Relaxed point defects in Ag2Te3O8 (P-1)

Each is one defect in a periodic cell, named by the atoms that it adds and removes. Nearby atoms may have rearranged, and its site needn't be the most stable one. Unless it was free, the lattice is the bulk crystal's, which may come from another functional.

O in place of one Te atom (Ag12O49Te17, charge -3, atomic moments summing to 0.9 μB), loosely relaxed in r2SCAN:
78
Lattice="3.5042 -6.3289 -7.1632 7.1426 -1.59 7.1634 -2.2932 -9.5056 7.1619" pbc="T T T"
O 4.227 -6.336 -5.271
Te 3.835 -7.16 -3.598
O 5.69 -7.007 -3.147
O 3.466 -5.376 -2.857
O 3.508 -8.11 -1.941
O 1.604 -4.397 -1.242
Te 3.591 -4.478 -1.142
O 3.013 -12.437 -0.893
O 4.16 -9.959 -0.236
O 5.673 -7.739 -0.235
Te 3.839 -7.964 -0.008
O 3.474 -6.017 -0.038
O 0.738 -1.982 -0.035
O 8.99 -8.671 0.28
O 2.04 -8.294 0.311
Te 4.04 -11.619 0.657
O 6.729 -11.355 0.846
Te 0.527 -3.515 1.053
O 2.573 -3.723 1.198
O 5.12 -3.215 1.276
O 2.288 -11.332 1.44
Ag 6.681 -6.959 1.567
Ag 0.179 -6.843 1.644
O 4.1 -7.62 1.931
Te 7.764 -10.118 2
Ag 9.249 -5.877 2.103
Te 3.724 -2.328 2.185
Te 0.938 -10.258 2.254
O 4.647 -10.248 2.612
Ag 2.865 -5.639 2.566
O 0.802 -2.605 2.796
O 9.159 -8.906 3.194
O 4.76 -14.155 3.388
O 2.307 -9.071 3.448
O 7.508 -6.052 3.49
O 7.496 -11.128 3.565
Te 4.156 -8.694 3.583
Ag 7.8 -13.206 3.659
O 0.611 -6.011 3.667
O 3.646 -3.503 3.662
O 0.791 -11.36 3.754
O 5.993 -8.248 3.756
O -0.709 -8.348 3.869
Ag 4.928 -11.93 4.034
O 7.541 -15.095 4.512
O 3.648 -7.039 4.477
Ag 8.051 -3.978 4.656
Ag 1.528 -3.91 4.689
Te 4.754 -15.227 4.917
Te 7.374 -7.248 4.963
Te 0.565 -7.247 5.084
O 4.22 -9.701 5.266
Ag 4.42 -2.817 5.592
Ag 1.506 -10.531 5.659
O 3.387 -14.287 5.843
O 5.694 -13.294 5.789
O 7.031 -12.948 5.796
Ag 7.624 -10.582 5.851
O 6.146 -6.194 5.904
O 1.947 -5.9 6.08
Te 3.921 -5.906 6.246
O -0.399 -9.146 6.703
O 6.232 -8.945 6.933
Te -2.22 -9.504 7.147
O 5.025 -11.27 7.22
Te 4.424 -9.403 7.201
O 7.87 -15.693 7.331
O 3.887 -7.509 7.272
O 2.626 -9.864 7.434
Te 4.897 -12.891 8.185
O 6.836 -13.068 8.421
Ag 0.8 -8.621 8.544
O 5.7 -4.904 8.587
O 4.716 -9.251 9.119
O 5.077 -11.96 9.91
O 2.735 -10.708 10.49
Te 4.563 -10.275 10.784
O 4.559 -11.425 12.372
